Relaxed structures from a DFT study of Ag on Pd's site beside a vacancy of Se in free-standing monolayer PdSe2 (pentagonal)

They can include metastable forms and reference structures, such as a clean host or a free molecule. Learned potentials proposed many of the starting structures, and made any amorphous part.

A slab (AgPd23Se47, charge -1), relaxed in HSE06:
71
Lattice="17.0428 11.6918 0 -17.0428 11.6918 0 0 0 17" pbc="T T F"
Se -14.194 9.849 7.395
Se -12.695 13.24 7.654
Se -8.501 10.151 7.83
Se 4.441 18.833 7.791
Se 14.24 10.197 7.931
Se -6.951 13.112 7.911
Se 4.448 13.069 7.94
Se -8.579 16.026 7.932
Se -2.846 16.014 7.934
Se 2.852 15.959 7.906
Se -1.237 18.945 7.894
Se -1.125 1.424 8.013
Se -6.881 7.228 7.959
Se 4.382 7.198 7.995
Se 10.069 7.247 7.977
Se 8.512 10.147 7.997
Se -2.827 10.17 8.03
Se 2.817 10.169 7.974
Se -1.251 13.09 7.993
Se 10.152 13.087 7.987
Se 8.58 15.993 7.977
Se -1.206 7.264 8.149
Se -2.666 4.328 8.165
Se 2.377 4.205 8.336
Pd -11.99 9.404 8.336
Ag -14.88 12.315 8.478
Pd -9.21 12.391 8.487
Pd -9.117 6.545 8.641
Pd 2.221 18.198 8.593
Pd -3.463 18.253 8.643
Pd -0.585 21.177 8.641
Pd 4.85 3.621 8.732
Pd -0.364 3.726 8.664
Pd 7.846 6.534 8.729
Pd -6.305 9.479 8.669
Pd 5.04 9.453 8.685
Pd 10.746 9.472 8.694
Pd -3.483 12.408 8.709
Pd 2.227 12.408 8.701
Pd 7.92 12.388 8.711
Pd 13.642 12.427 8.697
Pd -6.348 15.332 8.674
Pd -0.627 15.333 8.685
Pd 5.084 15.295 8.657
Pd 10.803 15.315 8.729
Pd -3.417 6.555 8.822
Pd 2.173 6.6 8.818
Pd -0.611 9.511 8.82
Se -11.484 11.695 9.004
Se 1.706 20.493 9.175
Se -9.81 8.798 9.265
Se -9.92 14.586 9.258
Se 5.697 17.543 9.345
Se -5.725 11.724 9.395
Se 5.688 11.688 9.411
Se 11.42 11.696 9.421
Se -4.118 14.648 9.4
Se 1.603 14.642 9.42
Se 7.297 14.621 9.427
Se -5.687 17.559 9.405
Se 0.007 17.574 9.374
Se -4.059 20.486 9.38
Se -4.018 2.923 9.513
Se 5.603 5.846 9.495
Se -5.662 5.856 9.47
Se -4.105 8.798 9.478
Se 7.241 8.764 9.457
Se 1.626 8.857 9.539
Se 0.014 11.749 9.485
Se 17.018 11.693 9.545
Se 0.054 5.873 9.605

A slab (AgPd23Se47, charge -1), relaxed in HSE06:
71
Lattice="17.0428 11.6918 0 -17.0428 11.6918 0 0 0 17" pbc="T T F"
Se -14.202 9.85 7.388
Se -12.703 13.246 7.648
Se -8.506 10.152 7.807
Se 4.437 18.832 7.784
Se -6.885 7.226 7.946
Se 14.235 10.201 7.939
Se -6.957 13.116 7.887
Se 4.448 13.069 7.945
Se -8.586 16.032 7.924
Se -2.849 16.019 7.915
Se 2.851 15.959 7.899
Se -1.241 18.95 7.887
Se -1.131 1.423 8.027
Se 4.376 7.199 8.008
Se 10.062 7.252 7.979
Se 8.506 10.148 8.013
Se -2.83 10.169 8.004
Se 2.817 10.169 7.976
Se -1.253 13.092 7.97
Se 10.148 13.086 8
Se 8.575 15.99 7.981
Se -1.207 7.261 8.142
Se -2.67 4.326 8.163
Pd -11.994 9.405 8.322
Se 2.371 4.208 8.351
Ag -14.882 12.311 8.479
Pd -9.215 12.392 8.466
Pd -9.121 6.546 8.634
Pd -6.31 9.48 8.645
Pd 2.217 18.197 8.585
Pd -3.467 18.254 8.634
Pd -0.588 21.178 8.643
Pd 4.845 3.622 8.734
Pd -0.369 3.724 8.679
Pd 7.841 6.535 8.735
Pd 5.036 9.454 8.698
Pd 10.742 9.473 8.704
Pd -3.487 12.408 8.68
Pd 2.223 12.409 8.696
Pd 7.916 12.39 8.726
Pd 13.637 12.429 8.709
Pd -6.353 15.334 8.656
Pd -0.632 15.334 8.668
Pd 5.08 15.296 8.659
Pd 10.8 15.316 8.733
Pd -3.421 6.556 8.812
Pd 2.167 6.602 8.826
Pd -0.616 9.512 8.805
Se -11.488 11.696 8.989
Se -9.813 8.802 9.248
Se -9.923 14.585 9.245
Se 1.704 20.492 9.17
Se 5.693 17.546 9.34
Se -5.728 11.725 9.366
Se 5.683 11.69 9.422
Se 11.415 11.697 9.436
Se -4.121 14.647 9.375
Se 1.596 14.644 9.409
Se 7.292 14.624 9.436
Se -5.689 17.557 9.396
Se 0.002 17.573 9.364
Se -4.061 20.484 9.383
Se -4.021 2.928 9.52
Se 5.6 5.844 9.503
Se -5.666 5.861 9.463
Se -4.109 8.802 9.455
Se 7.236 8.763 9.473
Se 1.617 8.861 9.537
Se 0.005 11.752 9.469
Se 0.045 5.877 9.612
Se 17.019 11.691 9.554

A slab (AgPd23Se47, charge -2, net moment 1 μB), relaxed in HSE06:
71
Lattice="17.0428 11.6918 0 -17.0428 11.6918 0 0 0 17" pbc="T T F"
Se -14.193 9.937 7.436
Se -8.509 10.151 7.745
Se -12.656 13.296 7.719
Se 4.419 18.872 7.748
Se -6.921 13.112 7.848
Se 2.834 15.966 7.849
Se -1.207 1.364 7.945
Se -2.84 4.365 7.907
Se -6.916 7.235 7.858
Se 10.093 7.243 7.944
Se 14.223 10.184 7.937
Se -1.24 13.078 7.925
Se 4.44 13.053 7.917
Se 10.113 13.065 7.915
Se -8.538 16.019 7.941
Se -2.84 16.011 7.889
Se 8.514 15.996 7.864
Se -1.245 18.94 7.855
Se -2.846 10.147 7.95
Se 2.819 10.138 7.984
Se 8.495 10.14 7.984
Se -1.208 7.214 8.093
Se 4.419 7.184 8.068
Pd -11.987 9.433 8.331
Pd -9.164 12.385 8.469
Ag -14.901 12.457 8.536
Pd 2.21 18.21 8.544
Pd -0.567 3.651 8.586
Se 2.619 4.173 8.565
Pd -9.15 6.551 8.552
Pd -6.317 9.475 8.586
Pd -3.469 12.391 8.638
Pd 13.581 12.413 8.648
Pd -6.306 15.327 8.633
Pd -0.624 15.323 8.628
Pd 5.058 15.297 8.602
Pd 10.73 15.309 8.617
Pd -3.462 18.243 8.618
Pd -0.591 21.166 8.625
Pd 7.888 6.534 8.739
Pd -3.477 6.559 8.706
Pd 5.039 9.446 8.727
Pd -0.637 9.478 8.74
Pd 10.733 9.469 8.677
Pd 2.221 12.389 8.667
Pd 7.893 12.388 8.673
Pd 5.01 3.643 8.814
Pd 2.218 6.555 8.85
Se -11.443 11.708 9.024
Se -9.797 8.804 9.207
Se 1.701 20.5 9.159
Se -4.081 2.961 9.347
Se -5.707 11.707 9.324
Se -9.775 14.563 9.339
Se 5.674 17.55 9.277
Se 0.002 17.564 9.326
Se -5.712 5.851 9.362
Se -4.123 8.797 9.418
Se 0.003 11.718 9.417
Se 5.676 11.701 9.419
Se 11.364 11.705 9.396
Se -4.085 14.627 9.359
Se 1.598 14.632 9.363
Se 7.273 14.633 9.356
Se -5.675 17.55 9.381
Se -4.078 20.469 9.373
Se 1.572 8.805 9.496
Se 7.254 8.759 9.468
Se 16.972 11.689 9.501
Se 0.05 5.804 9.556
Se 5.681 5.856 9.564

A slab (AgPd23Se47, charge -2, net moment 1 μB), relaxed in HSE06:
71
Lattice="17.0428 11.6918 0 -17.0428 11.6918 0 0 0 17" pbc="T T F"
Se -12.425 13.173 7.465
Se -1.255 1.398 7.838
Se 2.805 4.268 7.819
Se 14.232 10.242 7.847
Se -2.903 4.34 7.922
Se 4.456 7.239 7.907
Se -14.269 10.132 7.871
Se -8.517 10.156 7.926
Se -6.891 13.101 7.941
Se -8.499 16.022 7.915
Se -1.269 18.867 7.925
Se -6.941 7.24 8.031
Se 10.12 7.245 7.952
Se -1.268 7.252 7.953
Se -2.862 10.165 8.024
Se 2.831 10.168 7.983
Se 8.512 10.186 8.013
Se -1.246 13.071 8.036
Se -2.83 15.99 8.016
Se 2.832 15.99 8.041
Se 4.38 18.946 8.007
Se 4.433 13.09 8.054
Se 10.11 13.088 8.053
Se 8.505 16.016 8.062
Ag -16.086 11.92 8.335
Pd 5.071 3.631 8.493
Pd -0.604 21.153 8.539
Pd -0.666 3.646 8.556
Pd 2.23 6.518 8.59
Pd -12.02 9.529 8.608
Pd -9.137 12.405 8.588
Pd 7.895 6.548 8.671
Pd -3.479 6.557 8.722
Pd -6.316 9.478 8.735
Pd -0.635 9.463 8.72
Pd 5.049 9.461 8.705
Pd 10.747 9.477 8.683
Pd 13.603 12.405 8.7
Pd -6.3 15.33 8.707
Pd -3.478 18.228 8.678
Pd -9.17 6.57 8.753
Pd -3.471 12.392 8.762
Pd 2.213 12.384 8.769
Pd 7.891 12.4 8.791
Pd -0.62 15.298 8.778
Pd 5.052 15.32 8.786
Pd 10.734 15.317 8.775
Pd 2.178 18.228 8.753
Se -11.446 11.829 9.119
Se 1.521 2.845 9.217
Se 0.029 5.814 9.332
Se -9.789 14.625 9.325
Se -4.038 20.506 9.312
Se 5.663 5.834 9.378
Se 1.588 8.728 9.398
Se -9.814 8.831 9.397
Se 7.263 8.758 9.438
Se -5.701 17.568 9.448
Se 1.581 20.487 9.4
Se -4.059 2.951 9.452
Se -5.679 5.855 9.49
Se -4.101 8.786 9.498
Se -5.706 11.715 9.454
Se -0.002 11.676 9.493
Se 5.67 11.679 9.503
Se 11.399 11.682 9.465
Se -4.098 14.627 9.489
Se 1.597 14.611 9.52
Se 7.269 14.632 9.535
Se -0.049 17.55 9.47
Se 5.65 17.578 9.479

A slab (AgPd23Se47, charge +1), relaxed in r2SCAN+rVV10:
71
Lattice="16.9274 11.692 0 -16.9274 11.692 0 0 0 18" pbc="T T F"
Se -1.144 1.447 8.131
Se -12.387 13.148 8.102
Se -6.853 7.232 8.215
Se 8.431 10.126 8.24
Se -14.147 10.182 8.243
Se -8.465 10.178 8.204
Se 14.122 10.163 8.212
Se -6.872 13.094 8.243
Se 4.385 13.065 8.2
Se 10.058 13.079 8.195
Se -8.505 16.034 8.235
Se 8.465 15.995 8.207
Se 4.405 18.921 8.19
Se -2.745 4.317 8.307
Se 4.319 7.1 8.338
Se -1.209 7.239 8.332
Se 10.01 7.235 8.279
Se 2.776 10.106 8.25
Se -2.811 10.171 8.322
Se -1.219 13.087 8.34
Se -2.821 16.021 8.295
Se 2.776 16.016 8.261
Se -1.206 18.977 8.333
Se 2.215 3.738 8.669
Pd -0.456 3.712 8.842
Pd -9.08 6.538 8.945
Pd -11.925 9.478 8.93
Pd 13.533 12.409 8.922
Ag -14.681 12.641 8.924
Pd -3.427 6.538 9.036
Pd 4.988 9.4 8.976
Pd -6.266 9.467 8.988
Pd 10.661 9.47 8.988
Pd -9.104 12.408 8.96
Pd 2.194 12.361 9.026
Pd 7.839 12.368 8.956
Pd -6.289 15.32 9.01
Pd 5.008 15.302 8.96
Pd 10.687 15.307 8.964
Pd -3.438 18.259 9.03
Pd 2.203 18.262 9.028
Pd 4.906 3.578 9.106
Pd 7.793 6.53 9.059
Pd -0.608 9.454 9.089
Pd -3.448 12.4 9.06
Pd -0.614 15.325 9.079
Pd -0.597 21.236 9.06
Pd 2.129 6.411 9.185
Se -4.023 2.909 9.745
Se -5.658 5.838 9.745
Se -9.711 8.77 9.676
Se -11.317 11.704 9.676
Se 5.616 11.654 9.684
Se 11.313 11.708 9.688
Se -9.756 14.641 9.696
Se 7.227 14.601 9.706
Se 5.633 17.535 9.702
Se -4.043 20.498 9.747
Se -0.029 0.152 9.754
Se 1.612 8.699 9.796
Se -4.069 8.764 9.782
Se 7.203 8.767 9.786
Se -5.677 11.697 9.771
Se -4.073 14.636 9.788
Se 1.611 14.606 9.796
Se -5.662 17.551 9.77
Se 0.005 17.566 9.835
Se 1.612 20.518 9.802
Se -0.082 5.825 9.898
Se 5.556 5.82 9.889
Se 0 11.688 9.854

A slab (AgPd23Se47, charge +1), relaxed in rev-vdW-DF2:
71
Lattice="17.0348 11.7633 0 -17.0348 11.7633 0 0 0 18" pbc="T T F"
Se -1.141 1.45 8.13
Se -12.494 13.249 8.095
Se 4.417 13.159 8.136
Se -6.889 7.29 8.195
Se -14.235 10.247 8.233
Se 2.8 10.183 8.196
Se 8.499 10.199 8.194
Se 14.222 10.231 8.204
Se -8.507 10.255 8.184
Se -6.915 13.185 8.235
Se 10.132 13.174 8.159
Se -8.55 16.14 8.224
Se 2.8 16.127 8.209
Se 8.536 16.108 8.171
Se 4.434 19.048 8.152
Se -2.741 4.351 8.3
Se 4.344 7.155 8.3
Se -1.212 7.291 8.323
Se 10.08 7.289 8.253
Se -2.824 10.244 8.3
Se -1.233 13.18 8.302
Se -2.838 16.132 8.275
Se -1.215 19.103 8.316
Se 2.287 3.89 8.597
Pd -0.438 3.733 8.835
Pd -9.13 6.586 8.922
Pd -11.999 9.542 8.911
Pd 5.024 9.468 8.932
Pd 7.897 12.454 8.916
Pd 13.624 12.491 8.914
Pd 5.045 15.405 8.913
Pd 10.766 15.41 8.947
Pd -3.439 6.583 9.037
Pd 7.848 6.58 9.037
Pd -6.301 9.533 8.985
Pd 10.734 9.537 8.972
Pd 2.216 12.449 8.976
Pd -9.16 12.492 8.955
Ag -14.79 12.723 8.963
Pd -6.326 15.422 9.012
Pd -3.456 18.378 9.03
Pd 2.223 18.378 9.006
Pd 4.935 3.616 9.096
Pd -0.607 9.524 9.073
Pd -3.467 12.484 9.052
Pd -0.614 15.426 9.053
Pd -0.597 21.365 9.07
Pd 2.15 6.465 9.175
Se 5.66 11.734 9.645
Se -4.046 2.928 9.748
Se -5.685 5.879 9.748
Se -9.775 8.828 9.664
Se -11.387 11.78 9.673
Se 11.389 11.787 9.684
Se -9.82 14.735 9.708
Se 7.273 14.694 9.678
Se 5.678 17.643 9.681
Se -0.04 0.144 9.798
Se -4.092 8.822 9.786
Se 1.628 8.776 9.779
Se 7.246 8.831 9.759
Se -5.704 11.773 9.782
Se 0.015 11.771 9.83
Se -4.096 14.73 9.795
Se 1.627 14.699 9.767
Se -5.693 17.665 9.777
Se 0.016 17.67 9.828
Se -4.072 20.628 9.758
Se 1.625 20.635 9.812
Se -0.063 5.859 9.905
Se 5.603 5.869 9.874

A slab (AgPd59Se119, charge +1), relaxed in r2SCAN+rVV10:
179
Lattice="33.8549 0 0 0 29.2301 0 0 0 18" pbc="T T F"
Se 4.549 1.454 8.101
Se 32.734 1.461 8.131
Se 10.045 1.397 8.242
Se 21.348 1.406 8.24
Se 27.013 1.426 8.201
Se 2.771 10.099 8.214
Se 4.386 13.056 8.182
Se 2.783 16.006 8.222
Se 8.437 15.99 8.215
Se 14.085 16.002 8.248
Se 4.403 18.935 8.215
Se 10.053 18.92 8.213
Se 15.698 18.93 8.247
Se 8.445 21.853 8.202
Se 14.093 21.856 8.236
Se 19.742 21.86 8.248
Se 25.396 21.864 8.249
Se 4.419 24.774 8.195
Se 10.066 24.774 8.205
Se 15.702 24.781 8.244
Se 21.35 24.789 8.24
Se 27.009 24.8 8.229
Se 2.789 27.721 8.24
Se 8.453 27.722 8.205
Se 14.092 27.708 8.247
Se 19.744 27.709 8.246
Se 25.402 27.716 8.214
Se 31.075 27.722 8.2
Se 15.691 1.397 8.26
Se 8.41 4.34 8.256
Se 14.078 4.322 8.265
Se 19.74 4.325 8.258
Se 25.411 4.333 8.257
Se 31.119 4.33 8.325
Se 4.316 7.086 8.321
Se 9.992 7.221 8.315
Se 15.677 7.238 8.279
Se 21.341 7.249 8.263
Se 32.641 7.243 8.329
Se 27.005 7.255 8.284
Se 8.415 10.118 8.275
Se 14.074 10.155 8.274
Se 19.734 10.167 8.267
Se 25.391 10.174 8.287
Se 31.035 10.17 8.337
Se 10.034 13.062 8.251
Se 15.685 13.081 8.267
Se 21.342 13.093 8.272
Se 26.997 13.099 8.304
Se 32.631 13.079 8.32
Se 19.737 16.012 8.262
Se 25.391 16.017 8.285
Se 31.029 16.019 8.317
Se 21.348 18.94 8.26
Se 27.003 18.947 8.282
Se 32.644 18.954 8.312
Se 2.783 21.875 8.266
Se 31.048 21.881 8.286
Se 32.678 24.843 8.315
Se 2.229 3.763 8.657
Pd 33.412 3.726 8.843
Pd 30.485 0.736 8.92
Ag 2.251 0.953 8.915
Pd 5.007 27.022 8.937
Pd 7.819 0.716 8.976
Pd 13.471 0.703 9.01
Pd 19.134 0.707 9.006
Pd 24.803 0.714 8.977
Pd 10.623 3.617 9.023
Pd 16.297 3.625 9.02
Pd 21.963 3.631 9.003
Pd 27.638 3.639 8.998
Pd 13.458 6.543 9.035
Pd 19.125 6.55 9.02
Pd 24.787 6.555 9.023
Pd 4.974 9.388 8.966
Pd 10.629 9.45 9.048
Pd 16.293 9.467 9.029
Pd 21.951 9.475 9.027
Pd 2.193 12.353 8.993
Pd 7.809 12.359 8.983
Pd 13.466 12.385 9.022
Pd 19.124 12.396 9.024
Pd 24.776 12.402 9.043
Pd 5.002 15.293 8.95
Pd 10.646 15.3 8.991
Pd 16.299 15.313 9.015
Pd 21.952 15.324 9.028
Pd 2.202 18.241 9.014
Pd 7.832 18.225 8.961
Pd 13.477 18.234 8.994
Pd 19.13 18.243 9.013
Pd 24.782 18.251 9.029
Pd 5.011 21.168 8.975
Pd 10.655 21.155 8.97
Pd 16.306 21.163 9.001
Pd 21.96 21.173 9.008
Pd 27.612 21.185 9.02
Pd 2.215 24.121 9.028
Pd 7.842 24.086 8.953
Pd 13.482 24.084 8.992
Pd 19.135 24.091 9.002
Pd 24.794 24.101 8.99
Pd 30.451 24.124 9.02
Pd 10.655 27.006 8.978
Pd 16.308 27.011 9.005
Pd 21.967 27.02 8.989
Pd 27.63 27.038 8.957
Pd 4.895 3.573 9.117
Pd 7.772 6.522 9.083
Pd 30.436 6.547 9.067
Pd 27.602 9.479 9.06
Pd 33.248 9.456 9.079
Pd 30.418 12.399 9.087
Pd 27.603 15.33 9.061
Pd 33.246 15.312 9.058
Pd 30.429 18.258 9.061
Pd 33.254 21.189 9.066
Pd 33.278 27.099 9.056
Pd 2.126 6.41 9.166
Se 5.605 0.015 9.69
Se 22.585 0.019 9.738
Se 28.266 0.04 9.684
Se 7.161 2.948 9.715
Se 5.583 11.642 9.689
Se 7.208 14.597 9.722
Se 5.618 17.524 9.712
Se 11.257 17.535 9.739
Se 7.228 20.46 9.714
Se 12.867 20.466 9.743
Se 5.634 23.397 9.724
Se 11.263 23.384 9.733
Se 7.22 26.319 9.688
Se 12.867 26.313 9.748
Se 24.188 26.332 9.737
Se 29.839 26.363 9.731
Se 11.256 -0.001 9.756
Se 16.919 0.008 9.766
Se 33.838 0.167 9.763
Se 12.852 2.93 9.767
Se 18.52 2.933 9.767
Se 24.184 2.934 9.753
Se 29.855 2.919 9.764
Se 11.244 5.838 9.803
Se 16.91 5.851 9.781
Se 22.566 5.857 9.769
Se 28.211 5.855 9.8
Se 1.615 8.702 9.771
Se 7.176 8.758 9.807
Se 12.856 8.772 9.795
Se 18.515 8.778 9.779
Se 24.165 8.778 9.788
Se 29.807 8.771 9.827
Se 0.003 11.69 9.834
Se 11.248 11.687 9.777
Se 16.907 11.698 9.781
Se 22.556 11.705 9.789
Se 28.195 11.71 9.833
Se 1.619 14.598 9.762
Se 12.861 14.62 9.765
Se 18.516 14.626 9.777
Se 24.165 14.632 9.796
Se 29.812 14.634 9.835
Se 0.004 17.546 9.812
Se 16.911 17.545 9.765
Se 22.563 17.556 9.779
Se 28.208 17.566 9.811
Se 1.614 20.473 9.804
Se 18.522 20.474 9.764
Se 24.175 20.485 9.772
Se 29.82 20.496 9.799
Se 0.016 23.428 9.827
Se 16.919 23.392 9.758
Se 22.577 23.407 9.751
Se 28.227 23.425 9.753
Se 18.526 26.319 9.759
Se 1.626 26.374 9.808
Se 5.531 5.815 9.899
Se 33.776 5.839 9.899

A slab (AgPd23Se47, net moment 1 μB), relaxed in rev-vdW-DF2:
71
Lattice="17.0348 11.7633 0 -17.0348 11.7633 0 0 0 18" pbc="T T F"
Se -12.634 13.274 8.043
Se -14.235 10.113 8.064
Se 4.44 18.993 8.131
Se -6.879 7.279 8.228
Se -8.505 10.237 8.152
Se 2.797 10.217 8.235
Se 8.499 10.206 8.243
Se -6.938 13.191 8.222
Se 4.435 13.159 8.184
Se 10.144 13.172 8.226
Se -8.571 16.129 8.221
Se 2.82 16.095 8.21
Se 8.554 16.099 8.226
Se -1.11 1.432 8.266
Se 4.354 7.21 8.284
Se 10.071 7.292 8.263
Se -2.826 10.241 8.31
Se 14.236 10.246 8.25
Se -1.241 13.181 8.297
Se -2.847 16.127 8.262
Se -1.22 19.091 8.29
Se -2.69 4.349 8.405
Se -1.198 7.306 8.404
Se 2.368 4.155 8.604
Pd -11.997 9.495 8.809
Pd -0.386 3.732 8.945
Pd -9.191 12.475 8.89
Pd -9.12 6.582 8.951
Pd 7.839 6.571 9.038
Pd -6.302 9.532 8.987
Pd 5.027 9.493 8.968
Pd 10.735 9.531 9.002
Pd -3.477 12.483 9.043
Pd 2.222 12.473 9.003
Pd 7.906 12.457 8.98
Pd 13.633 12.495 8.991
Ag -14.86 12.57 8.98
Pd -6.342 15.422 9.009
Pd -0.624 15.427 9.042
Pd 5.063 15.395 8.953
Pd 10.784 15.407 9.008
Pd 2.224 18.337 8.985
Pd -3.461 18.369 9.018
Pd 4.864 3.62 9.085
Pd -3.422 6.585 9.103
Pd -0.609 9.554 9.126
Pd -0.59 21.331 9.084
Pd 2.161 6.585 9.163
Se -11.444 11.765 9.534
Se -9.784 8.836 9.646
Se 5.667 11.743 9.708
Se 11.398 11.772 9.739
Se -9.875 14.698 9.666
Se 7.284 14.696 9.737
Se 5.685 17.639 9.703
Se 1.664 20.604 9.744
Se -4.032 2.927 9.826
Se -5.672 5.879 9.795
Se 5.587 5.867 9.844
Se -4.095 8.834 9.81
Se 7.238 8.815 9.782
Se -5.719 11.777 9.765
Se 0.012 11.801 9.843
Se -4.11 14.727 9.782
Se 1.617 14.714 9.781
Se -5.698 17.66 9.774
Se 0.011 17.664 9.805
Se -4.07 20.612 9.77
Se -0.052 0.068 9.933
Se 1.635 8.865 9.866
Se 0.004 5.884 9.957

A slab (AgPd59Se119, net moment 1 μB), relaxed in r2SCAN+rVV10:
179
Lattice="33.8549 0 0 0 29.2301 0 0 0 18" pbc="T T F"
Se 4.383 1.49 7.997
Se 4.404 24.712 8.126
Se 10.054 24.765 8.127
Se 2.76 27.596 8.06
Se 8.443 27.706 8.079
Se 10.017 1.412 8.155
Se 15.686 1.403 8.216
Se 21.356 1.409 8.248
Se 8.384 4.333 8.213
Se 14.073 4.322 8.24
Se 10.053 18.91 8.224
Se 8.442 21.835 8.183
Se 14.095 21.846 8.214
Se 15.701 24.777 8.2
Se 21.354 24.785 8.239
Se 14.092 27.705 8.18
Se 19.751 27.71 8.226
Se 25.416 27.723 8.236
Se 27.033 1.427 8.268
Se 32.775 1.434 8.288
Se 19.75 4.328 8.274
Se 25.437 4.337 8.33
Se 4.313 7.156 8.31
Se 9.983 7.231 8.298
Se 15.676 7.243 8.288
Se 21.352 7.25 8.319
Se 8.405 10.128 8.308
Se 2.755 10.15 8.292
Se 14.073 10.154 8.307
Se 19.741 10.166 8.329
Se 4.396 13.076 8.253
Se 10.035 13.063 8.291
Se 15.688 13.078 8.312
Se 21.349 13.088 8.349
Se 2.788 16.007 8.285
Se 8.436 15.984 8.262
Se 14.086 15.994 8.285
Se 19.742 16.005 8.32
Se 4.407 18.916 8.255
Se 15.7 18.922 8.26
Se 21.352 18.932 8.303
Se 27.001 18.939 8.335
Se 32.637 18.942 8.34
Se 2.787 21.832 8.256
Se 19.747 21.853 8.256
Se 25.399 21.861 8.28
Se 31.046 21.874 8.302
Se 27.013 24.796 8.252
Se 32.677 24.823 8.309
Se 31.095 27.733 8.257
Se 27.026 7.251 8.394
Se 25.401 10.172 8.384
Se 31.036 10.176 8.435
Se 27.002 13.092 8.403
Se 32.627 13.089 8.398
Se 25.391 16.011 8.361
Se 31.021 16.016 8.378
Se 31.185 4.333 8.468
Se 32.663 7.264 8.481
Se 2.336 4.111 8.628
Pd 7.784 0.7 8.833
Pd 4.995 26.975 8.772
Pd 13.46 0.698 8.939
Pd 10.657 21.153 8.95
Pd 7.84 24.08 8.895
Pd 13.479 24.083 8.94
Pd 10.644 27.004 8.878
Pd 19.133 0.705 8.986
Pd 24.81 0.714 9.01
Pd 30.496 0.738 9.007
Ag 2.169 0.825 8.956
Pd 10.606 3.618 8.969
Pd 16.292 3.623 8.998
Pd 21.968 3.628 9.031
Pd 33.479 3.723 8.978
Pd 13.452 6.537 9.025
Pd 19.127 6.546 9.048
Pd 4.971 9.424 9.011
Pd 7.814 12.366 9.039
Pd 5.01 15.304 9.019
Pd 10.65 15.3 9.03
Pd 7.838 18.224 8.996
Pd 13.479 18.232 9.011
Pd 19.129 18.241 9.049
Pd 5.02 21.151 8.983
Pd 16.306 21.161 8.994
Pd 21.96 21.171 9.032
Pd 2.211 24.073 9
Pd 19.134 24.09 8.987
Pd 24.794 24.1 9.007
Pd 30.451 24.116 9.033
Pd 16.303 27.01 8.955
Pd 21.968 27.018 8.986
Pd 27.636 27.032 8.989
Pd 4.82 3.577 9.062
Pd 27.659 3.635 9.082
Pd 7.763 6.515 9.053
Pd 24.797 6.551 9.103
Pd 10.624 9.45 9.06
Pd 16.292 9.464 9.062
Pd 21.954 9.472 9.099
Pd 2.2 12.396 9.067
Pd 13.468 12.381 9.061
Pd 19.125 12.392 9.086
Pd 24.778 12.399 9.135
Pd 16.3 15.311 9.057
Pd 21.953 15.321 9.098
Pd 27.601 15.33 9.144
Pd 33.24 15.326 9.122
Pd 2.203 18.239 9.057
Pd 24.78 18.25 9.086
Pd 30.424 18.258 9.107
Pd 27.612 21.182 9.057
Pd 33.251 21.179 9.079
Pd 33.286 27.057 9.091
Pd 2.138 6.534 9.195
Pd 30.461 6.548 9.195
Pd 27.609 9.477 9.167
Pd 33.252 9.494 9.207
Pd 30.417 12.405 9.179
Se 5.545 0.001 9.477
Se 7.105 2.903 9.624
Se 7.205 26.328 9.581
Se 11.231 -0.001 9.653
Se 16.908 0.006 9.719
Se 22.584 0.013 9.744
Se 28.274 0.024 9.743
Se 12.829 2.914 9.713
Se 7.24 20.465 9.728
Se 12.867 20.472 9.734
Se 5.637 23.395 9.69
Se 11.254 23.396 9.675
Se 16.91 23.399 9.73
Se 1.673 26.338 9.743
Se 12.851 26.316 9.673
Se 18.517 26.321 9.727
Se 24.187 26.333 9.744
Se 18.51 2.924 9.754
Se 24.185 2.928 9.794
Se 5.525 5.808 9.84
Se 11.23 5.829 9.77
Se 16.903 5.841 9.781
Se 22.569 5.846 9.819
Se 7.166 8.74 9.816
Se 12.844 8.755 9.805
Se 18.508 8.766 9.82
Se 5.592 11.662 9.761
Se 11.248 11.681 9.81
Se 16.904 11.691 9.827
Se 1.616 14.63 9.84
Se 7.216 14.602 9.783
Se 12.861 14.615 9.805
Se 18.512 14.623 9.832
Se 5.628 17.535 9.772
Se 11.26 17.54 9.762
Se 16.908 17.549 9.796
Se 22.56 17.559 9.838
Se 1.614 20.472 9.824
Se 18.517 20.479 9.776
Se 24.173 20.491 9.807
Se 29.824 20.501 9.831
Se 0.015 23.414 9.824
Se 22.573 23.41 9.762
Se 28.229 23.423 9.779
Se 29.847 26.353 9.76
Se 33.82 0.082 9.933
Se 29.875 2.912 9.862
Se 28.233 5.841 9.903
Se 1.633 8.801 9.908
Se 24.165 8.772 9.87
Se 29.817 8.776 9.935
Se 0.014 11.728 9.92
Se 22.556 11.699 9.871
Se 28.202 11.709 9.936
Se 24.163 14.632 9.877
Se 29.814 14.644 9.917
Se 0 17.558 9.859
Se 28.208 17.571 9.875
Se -0.001 5.853 10.003
